Relaxed structures from a DFT study of Al on Zr's site paired with one Zr vacancy in Al3Zr (I4/mmm)

They can include metastable forms and reference structures, such as a clean host or a free molecule. Learned potentials proposed many of the starting structures, and made any amorphous part.

A periodic cell (Al151Zr48), relaxed in r2SCAN:
199
Lattice="-10.004 10.004 -8.6122 -10.004 10.004 8.6122 10.004 10.004 -8.6122" pbc="T T T"
Al -1.998 18.046 -15.084
Al 0.095 19.909 -14.882
Al -2.017 15.992 -12.917
Al 2.014 15.989 -12.914
Al 0.018 17.936 -12.888
Al -4.019 17.988 -12.916
Al -2.025 19.93 -12.911
Al -4.04 21.963 -12.928
Al -4.011 15.999 -10.771
Al 0.005 15.987 -10.765
Al -4.02 19.988 -10.798
Zr -2.019 22.02 -10.756
Zr -6.02 13.993 -10.655
Zr 2.015 13.995 -10.652
Zr 6.015 13.99 -10.711
Zr -1.994 17.997 -10.671
Zr -6.012 22.011 -10.678
Zr -2.01 13.999 -10.644
Zr -6.029 17.984 -10.638
Zr 2.029 17.972 -10.636
Zr -6.036 26.039 -10.644
Al -1.999 20.013 -8.659
Al -4 22.009 -8.655
Al -4.03 10.014 -8.604
Al -0.003 10.019 -8.606
Al 4.032 10.042 -8.608
Al -8.109 10.052 -8.582
Al -6.069 12.013 -8.598
Al -2.01 12.007 -8.608
Al 2.014 12.017 -8.598
Al -8.096 13.985 -8.591
Al -4.022 14.006 -8.607
Al 0.004 14.001 -8.609
Al 4.104 13.974 -8.559
Al -6.032 15.983 -8.605
Al -2.007 15.999 -8.616
Al 2.039 15.976 -8.601
Al -8.026 17.978 -8.605
Al -4.008 17.998 -8.623
Al 0.007 18.003 -8.628
Al -10.006 19.992 -8.607
Al -6.016 20.005 -8.624
Al -8.012 22.005 -8.617
Al -6.021 24.016 -8.625
Al -8.032 26.048 -8.603
Al -10.031 28.111 -8.571
Al 8.104 10.105 -8.496
Al 6.107 12.089 -8.503
Zr -6.038 10.03 -6.559
Zr -2.02 10.008 -6.568
Zr 1.993 10.002 -6.57
Zr 5.95 9.966 -6.551
Zr -6.016 13.995 -6.561
Zr -2.01 14.004 -6.569
Zr 1.989 13.995 -6.558
Zr -10.013 17.993 -6.554
Zr -5.998 18.017 -6.576
Zr -2.002 18.012 -6.595
Zr 2.006 17.999 -6.585
Zr -10.006 22.007 -6.568
Zr -5.999 22.01 -6.595
Zr -10.018 26.013 -6.556
Zr -6.008 26.011 -6.583
Al -8.016 8.019 -6.457
Al 3.991 7.996 -6.452
Al 4.024 12.017 -6.463
Al -12.007 15.899 -6.499
Al -7.979 16.02 -6.46
Al 4.052 15.953 -6.463
Al -3.997 20.014 -6.469
Al -4.022 8.012 -6.436
Al -0.009 8.004 -6.445
Al -8.214 12.033 -6.413
Al -4.027 12.007 -6.427
Al -0.011 11.999 -6.432
Al -4.01 16.006 -6.435
Al -0.002 16.009 -6.442
Al -12.001 20 -6.431
Al -8.004 20.007 -6.437
Al -12.011 24.006 -6.432
Al -8.005 24.01 -6.441
Al 6.007 13.995 -6.304
Al -9.859 14.206 -6.267
Zr -11.724 12.125 -6.205
Al -4 5.996 -4.317
Al -0.005 5.999 -4.323
Al 3.986 5.989 -4.304
Al -6.002 7.998 -4.297
Al -2.007 7.996 -4.306
Al 1.982 7.989 -4.302
Al -7.945 9.999 -4.257
Al -4.007 10.001 -4.288
Al -0.013 9.994 -4.299
Al 3.974 9.982 -4.305
Al -6.03 12.008 -4.297
Al -2.008 12.002 -4.297
Al 1.987 11.993 -4.311
Al -7.952 14.019 -4.257
Al -4.003 14.009 -4.293
Al -0.005 14.009 -4.298
Al 3.963 14.013 -4.3
Al -5.994 16.016 -4.297
Al -1.998 16.016 -4.302
Al 1.991 16.016 -4.31
Al -14.022 16.072 -4.285
Al -12.009 18.027 -4.298
Al -7.979 18.036 -4.296
Al -3.993 18.024 -4.303
Al -0.005 18.014 -4.315
Al -14.015 20.014 -4.29
Al -10 20.016 -4.291
Al -5.981 20.026 -4.303
Al -2.007 20.017 -4.326
Al -12.009 22.009 -4.297
Al -7.996 22.014 -4.301
Al -3.993 22.005 -4.325
Al -14.017 24 -4.3
Al -10.004 24.008 -4.294
Al -5.992 24.001 -4.313
Al -11.985 14.142 -4.225
Al -9.96 16.113 -4.249
Al -9.985 10.029 -2.26
Al -1.996 5.966 -2.159
Al -1.999 9.993 -2.156
Al 1.99 9.996 -2.162
Al -14.028 14.029 -2.185
Al -9.976 13.992 -2.238
Al -1.997 14.01 -2.159
Al 1.985 14.01 -2.167
Al -14.021 18.029 -2.152
Al -5.982 18.027 -2.16
Al -1.992 18.036 -2.15
Al -14.019 22.012 -2.154
Al -10.003 22.014 -2.154
Al -5.973 22.018 -2.15
Zr 0.011 4.015 -2.14
Al -5.975 5.976 -2.135
Al 1.989 5.989 -2.148
Al -5.977 9.985 -2.146
Al -5.977 14.017 -2.144
Zr -12.003 16.031 -2.056
Al -9.996 18.037 -2.139
Zr -3.985 20.026 -2.052
Zr -0.013 20.015 -2.108
Zr -3.976 7.976 -2.031
Zr -0.014 7.984 -2.04
Zr -7.956 12.003 -2.038
Zr -3.987 12.001 -2.029
Zr -0.006 12 -2.035
Zr -7.978 16.035 -2.03
Zr -3.977 16.031 -2.025
Zr -0.01 16.021 -2.042
Zr -16.029 20.029 -2.036
Zr -12.013 20.025 -2.027
Zr -7.981 20.032 -2.026
Al -10.007 12.001 -0.067
Al -0.02 2.042 0.016
Al -3.948 5.881 0.047
Al -0.023 5.903 0.021
Al -5.966 7.956 0.013
Al -1.996 7.963 0.012
Al -7.99 9.991 -0.017
Al -3.989 9.983 0.004
Al -5.985 11.995 -0.001
Al -1.998 11.999 0.004
Al -12.009 14.004 -0.044
Al -7.995 14.008 -0.018
Al -3.99 14.008 0.005
Al -0.002 14.014 0.003
Al -14.022 16.025 -0.012
Al -10.002 16.007 -0.017
Al -5.99 16.021 0
Al -1.991 16.024 0.011
Al -16.052 18.043 0.012
Al -12.018 18.023 -0.002
Al -7.992 18.022 0.001
Al -3.963 18.042 0.005
Al -1.946 3.958 0.054
Zr -12.002 12.005 1.984
Zr -8.009 12.001 2.002
Zr -4 11.993 2.041
Zr -12.013 16.005 2.007
Zr -8.011 16.003 2.021
Zr -4.005 16.004 2.043
Zr -3.984 7.991 2.055
Al -10.004 10.003 2.14
Al -14.005 14.004 2.141
Al -10.009 14.002 2.141
Al -6.001 9.993 2.169
Al -6.002 14.001 2.167
Al -6.021 8.013 4.307
Al -8.009 10.009 4.291
Al -10.01 12.007 4.271
Al -6.011 12.002 4.303
Al -12.005 14.001 4.271
Al -8.007 14.003 4.288
Al -11.985 12.021 6.449
Al -8.038 12.009 6.447
Al -8.026 8.029 6.48

A periodic cell (Al151Zr48), relaxed in r2SCAN:
199
Lattice="-10.004 10.004 -8.6122 -10.004 10.004 8.6122 10.004 10.004 -8.6122" pbc="T T T"
Al -1.967 18.084 -15.037
Al -2.013 16.029 -12.919
Al 2.009 16.003 -12.92
Al -4.016 18.029 -12.905
Al 0.013 18 -12.9
Al -2.034 20.137 -12.891
Al -4.179 21.986 -12.911
Al -4.016 16.014 -10.776
Al -0.003 16.012 -10.785
Al 4.007 15.999 -10.773
Al -3.959 20.102 -10.753
Al -3.959 23.911 -10.792
Zr 6.005 13.994 -10.664
Zr -2.007 18.031 -10.675
Zr -6.021 13.993 -10.644
Zr -2.013 14.013 -10.647
Zr 2 14.003 -10.648
Zr -6.026 17.995 -10.634
Zr -6.069 21.998 -10.637
Zr -6.032 26.02 -10.637
Al -2.008 20.078 -8.68
Al -3.977 22.012 -8.669
Al -8.084 10.023 -8.555
Al 4 10.008 -8.613
Al 8.081 10.019 -8.562
Al -10.003 11.99 -8.564
Al -6.034 12.003 -8.588
Al -2.011 12.008 -8.614
Al 1.988 12.006 -8.612
Al 6.025 12.002 -8.606
Al -8.096 13.982 -8.554
Al -4.017 14.007 -8.608
Al -0.011 14.012 -8.613
Al 4.001 14.003 -8.614
Al -6.031 15.994 -8.598
Al -2.011 16.02 -8.618
Al 1.991 16.011 -8.617
Al -8.023 17.984 -8.601
Al -4.001 18.027 -8.628
Al -0.017 18.03 -8.635
Al -6.006 20.016 -8.615
Al -8.02 22.013 -8.6
Al -6.004 24.001 -8.623
Al -8.026 26.039 -8.601
Al -10.007 28.103 -8.55
Al -10.016 15.924 -8.539
Zr -5.959 9.987 -6.566
Zr -2.009 9.997 -6.578
Zr 1.98 9.995 -6.579
Zr 5.964 10.005 -6.566
Al -11.915 11.99 -6.6
Zr -6.001 14.009 -6.551
Zr -2.012 14.013 -6.572
Zr 1.983 14.014 -6.574
Zr 5.942 13.993 -6.578
Zr -5.998 18.018 -6.577
Zr -2.005 18.016 -6.584
Zr -9.999 18.053 -6.569
Zr -10.011 22.017 -6.564
Zr -6.01 22.013 -6.57
Zr -10.01 26.009 -6.552
Al -8.017 8.033 -6.465
Al -0.01 7.993 -6.451
Al 3.993 8.003 -6.455
Al -8.014 11.942 -6.463
Al -0.013 16.016 -6.45
Al -3.996 20.025 -6.47
Al -3.995 23.997 -6.468
Al -3.989 7.984 -6.449
Al -3.997 12.008 -6.439
Al -0.014 12.005 -6.441
Al 3.96 11.991 -6.438
Al -11.929 15.915 -6.418
Al -8.046 15.997 -6.442
Al -4.005 16.016 -6.442
Al -12.014 20.013 -6.438
Al -8 20.02 -6.44
Al -12.012 24.02 -6.433
Al -8.004 24.016 -6.437
Al -9.93 9.986 -6.338
Al -9.869 13.923 -6.341
Zr -11.937 13.762 -4.355
Al -3.986 5.984 -4.31
Al -0.007 5.993 -4.316
Al 3.995 6.002 -4.3
Al -5.968 7.969 -4.304
Al -1.997 7.989 -4.313
Al 1.978 7.989 -4.305
Al -7.894 9.961 -4.289
Al -3.984 9.993 -4.295
Al -0.015 9.997 -4.306
Al 3.969 9.979 -4.286
Al -9.795 11.911 -4.32
Al -5.976 11.998 -4.313
Al -2.003 12.006 -4.303
Al 1.977 12.005 -4.31
Al -7.924 14.028 -4.256
Al -3.998 14.017 -4.292
Al -0.011 14.014 -4.304
Al 3.965 14.03 -4.28
Al -13.988 15.969 -4.308
Al -9.994 16.023 -4.315
Al -5.979 16.036 -4.296
Al -2.001 16.02 -4.308
Al 1.972 16.02 -4.301
Al -12.014 18 -4.33
Al -7.995 18.013 -4.309
Al -3.991 18.023 -4.304
Al -0.009 18.017 -4.315
Al -14.012 20.015 -4.303
Al -10.008 20.016 -4.301
Al -5.999 20.016 -4.303
Al -2.005 20.015 -4.323
Al -12.014 22.014 -4.299
Al -8.003 22.015 -4.306
Al -4.002 22.009 -4.314
Al -14.016 24.015 -4.296
Al -10.009 24.022 -4.296
Al -5.998 24.008 -4.303
Al -1.993 5.979 -2.163
Al -5.969 9.98 -2.151
Al -1.996 9.998 -2.157
Al 1.978 9.989 -2.16
Al -10.064 10.097 -2.156
Al -10.028 13.916 -2.164
Al -1.996 14.016 -2.156
Al 1.978 14.018 -2.162
Al -14.021 18.002 -2.193
Al -9.996 18.008 -2.2
Al -5.995 18.019 -2.156
Al -1.994 18.032 -2.157
Al -14.015 22.013 -2.168
Al -10.012 22.015 -2.169
Al -6.004 22.011 -2.173
Zr -0.006 4.005 -2.092
Al 1.983 5.989 -2.14
Al -5.968 14.02 -2.144
Zr -12.004 16.003 -2.063
Zr -7.996 7.999 -2.044
Zr -3.973 7.979 -2.018
Zr -0.011 7.991 -2.037
Zr -7.936 11.983 -2.043
Zr -3.986 12.005 -2.03
Zr -0.006 12.007 -2.038
Zr -7.977 16.013 -2.038
Zr -3.977 16.033 -2.021
Zr -0.01 16.023 -2.043
Zr -16.02 20.022 -2.036
Zr -12.014 20.008 -2.041
Zr -8.004 20.016 -2.037
Zr -3.994 20.024 -2.04
Al -10.038 12.003 -0.068
Al -12.012 13.934 -0.084
Al -1.941 3.982 0.032
Al -3.971 5.979 0.013
Al -5.996 7.995 0.002
Al -1.984 7.976 0.02
Al -8.005 10.01 -0.014
Al -3.989 10 0.011
Al -0.003 10.006 0.001
Al -5.984 11.999 0.007
Al -2 12.012 0.006
Al -8.004 13.994 -0.02
Al -3.987 14.018 0.011
Al -0.009 14.021 0.005
Al -14.002 15.978 -0.025
Al -10.012 15.975 -0.029
Al -5.992 16.018 0.002
Al -1.986 16.041 0.02
Al -16.026 18.017 0
Al -12.008 17.989 -0.019
Al -8.007 18.004 -0.01
Al -3.985 18.035 0.017
Al -14.01 20.008 -0.011
Al -10.013 20.007 -0.007
Zr -8.018 8.017 2.021
Zr -4.003 8.002 2.036
Zr -12.007 12.007 2.019
Zr -7.998 12.005 2.025
Zr -4.003 12.009 2.047
Zr -15.997 15.997 2.026
Zr -12.004 15.995 2.026
Zr -8.018 15.992 2.017
Zr -3.999 16.021 2.048
Al -10.016 10.02 2.132
Al -10.015 13.99 2.137
Al -6.017 6.016 2.187
Al -6 10.004 2.172
Al -5.999 14.011 2.172
Al -6.001 7.999 4.306
Al -8.005 10.006 4.294
Al -10.001 12.006 4.282
Al -6.008 12.006 4.305
Al -12.007 14.002 4.287
Al -8.007 14.004 4.296
Al -11.988 12.009 6.447
Al -8.019 8.021 6.464
Zr -10.008 10.008 6.522
Al -8.031 12.006 6.458

A periodic cell (Al151Zr48), relaxed in r2SCAN:
199
Lattice="-10.004 10.004 -8.6122 -10.004 10.004 8.6122 10.004 10.004 -8.6122" pbc="T T T"
Al -1.948 18.058 -15.077
Al -2.038 19.998 -12.96
Al -2.012 16.013 -12.931
Al 2.019 15.988 -12.922
Al -4.024 17.987 -12.924
Al 0.023 17.969 -12.922
Al -4.101 21.994 -12.909
Al -2.027 21.94 -10.86
Al -4.016 16.004 -10.774
Al 0.002 15.998 -10.789
Al -4.015 20.032 -10.79
Al -3.965 23.966 -10.817
Zr -2.001 18.011 -10.693
Zr 2.015 17.989 -10.661
Zr -6.023 13.994 -10.642
Zr -2.009 14.01 -10.649
Zr 2.011 14.001 -10.643
Zr -6.025 17.992 -10.644
Zr -6.058 22.006 -10.648
Zr -6.029 26.028 -10.635
Al -2.003 20.078 -8.671
Al -3.939 22.022 -8.684
Al -8.081 10.02 -8.561
Al -4.014 10.011 -8.614
Al -0.006 10.009 -8.615
Al 4.007 10.005 -8.611
Al -9.995 11.971 -8.568
Al -6.042 12.007 -8.589
Al -2.011 12.01 -8.611
Al 1.998 12.008 -8.607
Al 6.039 11.991 -8.586
Al -4.017 14.007 -8.611
Al -0.005 14.01 -8.611
Al 4.017 14 -8.6
Al -10.003 15.966 -8.566
Al -6.03 15.995 -8.601
Al -2.008 16.017 -8.62
Al 1.998 16.006 -8.613
Al -8.016 18 -8.607
Al -3.996 18.026 -8.631
Al -0.015 18.024 -8.637
Al -5.989 20.019 -8.621
Al -8.009 22.012 -8.608
Al -5.994 24.003 -8.628
Al -8.021 26.035 -8.604
Al -10.002 28.091 -8.551
Al 8.092 10.017 -8.546
Al -8.098 13.985 -8.545
Zr -5.987 10.002 -6.566
Zr -2.007 10.004 -6.574
Zr 1.99 9.999 -6.577
Zr 5.974 9.991 -6.561
Zr -6.014 14.013 -6.566
Zr -2.011 14.013 -6.574
Zr 1.993 14.014 -6.571
Zr 5.986 13.998 -6.568
Zr -5.998 18.017 -6.585
Zr -2.002 18.011 -6.579
Zr 1.986 18.019 -6.593
Zr -9.989 18.055 -6.578
Zr -10.003 22.019 -6.568
Zr -5.994 22.018 -6.575
Zr -10.003 25.986 -6.56
Al -8.019 8.018 -6.472
Al 3.992 7.992 -6.457
Al -11.879 11.969 -6.538
Al -8.093 12.059 -6.484
Al -8.105 15.933 -6.472
Al -11.911 15.955 -6.455
Al -3.992 20.019 -6.47
Al -3.999 7.999 -6.446
Al -0.007 8 -6.443
Al -9.873 10.006 -6.351
Al -4.01 12.01 -6.434
Al -0.009 12.008 -6.439
Al 3.982 11.995 -6.427
Al -4.01 16.014 -6.438
Al -0.009 16.012 -6.446
Al -12.008 20.019 -6.441
Al -7.991 20.022 -6.443
Al -12.013 24.011 -6.443
Al -7.994 24.008 -6.44
Zr -11.866 13.874 -4.361
Al -3.984 5.986 -4.297
Al -0.004 5.997 -4.305
Al 3.988 5.99 -4.303
Al -5.974 7.971 -4.305
Al -2 7.998 -4.306
Al 1.985 7.992 -4.306
Al -7.903 9.974 -4.293
Al -3.997 10.003 -4.296
Al -0.009 10.002 -4.304
Al 3.98 9.986 -4.296
Al -9.87 11.878 -4.304
Al -6.007 12.015 -4.321
Al -2.005 12.01 -4.304
Al 1.985 12.008 -4.31
Al -8.067 14.007 -4.331
Al -4.009 14.017 -4.302
Al -0.009 14.014 -4.305
Al 3.984 14.023 -4.283
Al -13.984 15.996 -4.308
Al -6.015 16.021 -4.314
Al -2.004 16.016 -4.307
Al 1.981 16.018 -4.302
Al -9.989 16.096 -4.31
Al -12.019 18.019 -4.329
Al -7.987 18.017 -4.317
Al -3.999 18.014 -4.305
Al -0.007 18.012 -4.312
Al -14.015 20.023 -4.302
Al -10.001 20.023 -4.301
Al -5.992 20.019 -4.302
Al -2.005 20.007 -4.31
Al -12.011 22.014 -4.3
Al -7.995 22.017 -4.302
Al -3.994 22.009 -4.297
Al -14.018 24.008 -4.296
Al -10.004 24.013 -4.295
Al -5.987 24.002 -4.294
Al -5.984 5.987 -2.158
Al -9.993 10.022 -2.182
Al -5.974 9.984 -2.15
Al -1.999 10.005 -2.162
Al 1.985 9.997 -2.163
Al -5.996 14.019 -2.185
Al -2.001 14.014 -2.165
Al 1.985 14.021 -2.165
Al -14.025 18.018 -2.178
Al -9.988 18.024 -2.191
Al -6 18.014 -2.155
Al -1.993 18.022 -2.156
Al -14.017 22.015 -2.164
Al -10.006 22.016 -2.167
Al -5.99 22.012 -2.165
Zr -0.003 4.006 -2.057
Al -1.984 5.99 -2.149
Al 1.982 5.989 -2.147
Al -10.04 13.938 -2.128
Zr -0.002 20.004 -2.087
Zr -3.978 3.984 -2.019
Zr -3.976 7.983 -2.019
Zr -0.002 8.005 -2.043
Zr -7.939 11.981 -2.043
Zr -3.997 12.01 -2.036
Zr -0.002 12.011 -2.043
Zr -12.003 16.046 -2.048
Zr -7.988 16.017 -2.037
Zr -3.988 16.025 -2.029
Zr -0.007 16.015 -2.047
Zr -16.023 20.023 -2.036
Zr -12.012 20.014 -2.038
Zr -7.997 20.021 -2.036
Zr -3.989 20.02 -2.031
Al -10.061 12.008 -0.065
Al -3.962 5.989 0.021
Al -5.992 7.998 0.004
Al -1.982 7.988 0.014
Al -8.011 10.009 -0.016
Al -3.991 10.004 0.006
Al 0 10.014 -0.006
Al -5.992 11.996 0.002
Al -2.001 12.011 0.001
Al -12.009 13.959 -0.039
Al -8.006 13.991 -0.022
Al -3.996 14.013 0.002
Al -0.006 14.015 -0.002
Al -13.998 15.988 -0.016
Al -10.016 15.986 -0.016
Al -5.999 16.014 -0.005
Al -1.987 16.029 0.011
Al -16.026 18.023 0.007
Al -12.011 18.003 -0.006
Al -8.005 18.006 -0.009
Al -3.985 18.024 0.014
Al -1.897 3.979 0.094
Zr -3.999 8.013 2.036
Zr -8.005 12.006 2.026
Zr -4.006 12.009 2.043
Zr -15.991 15.99 2.028
Zr -12.006 16.008 2.048
Zr -8.02 15.99 2.018
Zr -4.003 16.007 2.04
Al -10.016 10.018 2.135
Zr -12.005 12.006 2.063
Al -6.004 6.016 2.192
Al -6.003 10.005 2.167
Al -13.988 13.998 2.162
Al -10.018 13.995 2.156
Al -6.005 14.006 2.169
Al -6.002 8.005 4.31
Al -8.005 10.008 4.295
Al -10.002 12.002 4.299
Al -6.012 12.007 4.307
Al -12.002 14.003 4.316
Al -8.011 14.001 4.307
Al -8.019 8.019 6.465
Al -11.978 12.001 6.468
Al -8.03 12.006 6.457

A periodic cell (Al151Zr48), relaxed in r2SCAN:
199
Lattice="-10.004 10.004 -8.6122 -10.004 10.004 8.6122 10.004 10.004 -8.6122" pbc="T T T"
Al -1.983 18.05 -15.076
Al -1.943 21.947 -15.036
Al 0.021 19.97 -14.829
Al -2.025 16.001 -12.92
Al 2.013 16.007 -12.925
Al -4.024 17.983 -12.913
Al -0.013 17.959 -12.899
Al -2.068 19.984 -12.911
Al -4.005 21.999 -12.929
Al -4.036 15.995 -10.77
Al -0.003 15.996 -10.777
Al -4.023 19.997 -10.768
Al -0.002 19.993 -10.783
Zr 2.01 14.008 -10.652
Zr 6.007 13.987 -10.694
Zr -2.012 17.993 -10.656
Zr -2.004 22.002 -10.662
Zr -6.051 13.989 -10.635
Zr -2.019 14.005 -10.647
Zr -6.037 17.988 -10.641
Zr -6.01 22.021 -10.65
Al -4.005 10.022 -8.627
Al 0 10.012 -8.614
Al 8.044 10.069 -8.571
Al -6.102 11.998 -8.589
Al -2.008 12.012 -8.614
Al 2.009 12.011 -8.617
Al 6.033 12.011 -8.611
Al -8.265 13.962 -8.589
Al -4.043 13.997 -8.61
Al -0.001 14.008 -8.614
Al 4.038 14.008 -8.615
Al -9.997 16.013 -8.592
Al -6.093 15.977 -8.612
Al -2.015 16.001 -8.617
Al 2.012 16 -8.619
Al -8.04 17.991 -8.614
Al -4.024 17.993 -8.619
Al 0.004 17.997 -8.619
Al -6.01 20.01 -8.617
Al -2.009 20.002 -8.617
Al -8.007 22.024 -8.616
Al -4.003 22.015 -8.616
Al -6.016 24.021 -8.614
Al -8.018 26.052 -8.61
Al -10.019 28.113 -8.559
Al -9.81 11.658 -8.291
Zr -5.939 9.978 -6.554
Zr -2.002 10.015 -6.58
Zr 2.006 10.012 -6.579
Zr 5.966 9.977 -6.554
Zr -6.028 14.007 -6.569
Zr -2.01 14.014 -6.579
Zr 2.01 14.01 -6.579
Zr 6.017 13.984 -6.553
Al -11.874 15.894 -6.582
Zr -6.018 18.006 -6.584
Zr -2.003 18.001 -6.59
Zr -9.997 18.08 -6.551
Zr -10.005 22.028 -6.571
Zr -6.002 22.019 -6.579
Zr -10.011 26.014 -6.566
Al -8.017 8.039 -6.486
Al 4.009 12.005 -6.469
Al -8.075 15.987 -6.485
Al -4.007 20.007 -6.458
Al -3.976 7.991 -6.438
Al 0 8.011 -6.421
Al 3.987 7.993 -6.437
Al -7.983 11.918 -6.357
Al -4.005 12.018 -6.445
Al 0.001 12.014 -6.443
Al -4.022 16.005 -6.444
Al 0.003 16.005 -6.445
Al -12.012 20.025 -6.439
Al -7.998 20.03 -6.442
Al -12.012 24.019 -6.437
Al -8 24.023 -6.444
Al -9.991 13.88 -6.317
Al -3.975 6.006 -4.291
Al 0.002 6.031 -4.281
Al 3.974 5.997 -4.282
Al -5.977 7.981 -4.306
Al -1.992 8.004 -4.29
Al 2.003 8.007 -4.296
Al -7.928 9.979 -4.292
Al -3.984 10.002 -4.297
Al 0 10.016 -4.315
Al 3.994 10.008 -4.298
Al -10.014 11.992 -4.285
Al -5.968 12.004 -4.307
Al -2.002 12.018 -4.311
Al 2.003 12.018 -4.311
Al -12.067 14.016 -4.284
Al -7.957 14.01 -4.3
Al -4.008 14.018 -4.308
Al 0 14.015 -4.31
Al 4.012 14.011 -4.316
Al -13.986 16.022 -4.324
Al -10.025 16.032 -4.339
Al -6.011 16.02 -4.321
Al -2.002 16.013 -4.311
Al 2.008 16.009 -4.315
Al -12.009 18.014 -4.326
Al -8.007 18.016 -4.322
Al -4.011 18.004 -4.315
Al 0.007 18.006 -4.316
Al -14.006 20.015 -4.304
Al -10.009 20.024 -4.304
Al -6.011 20.009 -4.309
Al -2.018 19.971 -4.333
Al -12.017 22.021 -4.302
Al -8.002 22.02 -4.306
Al -4.033 21.994 -4.322
Al -14.031 24.009 -4.294
Al -10.008 24.02 -4.3
Al -5.995 24.014 -4.297
Al -5.975 9.994 -2.15
Al -2 10.018 -2.168
Al 2.006 10.02 -2.174
Al -14.01 14.014 -2.167
Al -10.01 14.009 -2.18
Al -5.996 14.016 -2.15
Al -1.998 14.019 -2.169
Al 1.997 14.02 -2.171
Al -14.008 18.018 -2.175
Al -10.01 18.018 -2.174
Al -6.007 18.009 -2.171
Al -1.996 18.025 -2.157
Al -14.028 22.016 -2.163
Al -10.007 22.018 -2.172
Al -5.999 22 -2.15
Al -1.857 5.909 -2.069
Al 1.858 5.904 -2.131
Al -5.977 5.999 -2.149
Zr -7.993 7.997 -2.053
Zr 0.012 8.062 -2.07
Zr -8.003 12.002 -2.064
Zr -8.011 16.009 -2.06
Zr -0.003 16.022 -2.053
Zr -16.011 20.026 -2.056
Zr -4.011 19.996 -2.066
Zr -0.012 20.01 -2.084
Zr -3.959 7.981 -2.031
Zr -3.995 12.016 -2.037
Zr 0 12.018 -2.047
Zr -16.017 16.019 -2.035
Zr -12.005 16.014 -2.046
Zr -3.992 16.021 -2.035
Zr -12.008 20.024 -2.038
Zr -8.006 20.014 -2.043
Zr -1.539 3.698 -0.093
Al -3.83 5.915 -0.01
Al -5.964 7.973 -0.004
Al -1.959 8.003 -0.005
Al -7.985 9.994 -0.009
Al -3.99 9.998 0.002
Al 0.004 10.028 -0.003
Al -10 11.998 -0.008
Al -5.998 12.006 -0.003
Al -2.001 12.016 -0.001
Al -11.999 14.005 -0.005
Al -8.004 14.007 -0.007
Al -3.996 14.015 0.003
Al 0 14.025 -0.006
Al -14.002 16.004 -0.003
Al -10.003 16.014 -0.005
Al -6.005 16.013 -0.003
Al -1.99 16.034 0.006
Al -15.98 18.013 -0.006
Al -12.008 18.015 -0.004
Al -8.005 18.01 -0.005
Al -3.995 18.021 0.004
Al -17.988 19.901 0.029
Al -5.997 20.013 -0.01
Zr -7.988 7.993 2.024
Zr -3.967 7.984 2.03
Zr -11.995 12.009 2.038
Zr -8.008 12.002 2.031
Zr -4.007 12.014 2.04
Zr -16.004 16.013 2.037
Zr -11.991 15.999 2.041
Zr -8.014 16 2.043
Zr -4.006 16.009 2.041
Al -5.973 5.995 2.151
Al -9.997 9.995 2.175
Al -5.99 9.995 2.16
Al -13.999 14.012 2.187
Al -9.999 14.006 2.228
Al -6.011 14.008 2.196
Al -5.999 7.999 4.301
Al -7.988 9.995 4.304
Al -9.971 11.978 4.296
Al -6.019 11.999 4.321
Al -12.007 14.044 4.311
Al -8.009 14.006 4.335
Al -12 12.005 6.209
Al -8.007 8.024 6.449
Al -8.163 12.111 6.487
